Relaxed crystal structures

NiGe3P4 (I-42m), relaxed in r2SCAN:
{"group": "I-42m", "cell": {"a": 5.316, "c": 10.659}, "sites": [["Ni", "2a", 0, 0, 0], ["Ge", "2b", 0, 0, 0.5], ["Ge", "4d", 0, 0.5, 0.25], ["P", "8i", 0.2336, 0.2336, 0.1154]]}

NiSi3P4 (P-43m), relaxed in r2SCAN:
{"group": "P-43m", "cell": {"a": 5.175}, "sites": [["Ni", "1a", 0, 0, 0], ["Si", "3c", 0, 0.5, 0.5], ["P", "4e", 0.2375, 0.2375, 0.2375]]}

NiGe3P4 (P-43m), relaxed in r2SCAN:
{"group": "P-43m", "cell": {"a": 5.324}, "sites": [["Ni", "1a", 0, 0, 0], ["Ge", "3c", 0, 0.5, 0.5], ["P", "4e", 0.2312, 0.2312, 0.2312]]}

NiRuP4 (P21), relaxed in r2SCAN:
{"group": "P2_1", "cell": {"a": 5.696, "b": 5.723, "c": 5.801, "beta": 113.88}, "sites": [["Ni", "2a", 0.2713, 0, 0.037], ["Ru", "2a", 0.7292, -0.0036, 0.4605], ["P", "2a", 0.3285, 0.3748, 0.9303], ["P", "2a", 0.6537, 0.6235, 0.5542], ["P", "2a", 0.152, 0.6227, 0.1119], ["P", "2a", 0.8321, 0.3774, 0.3772]]}
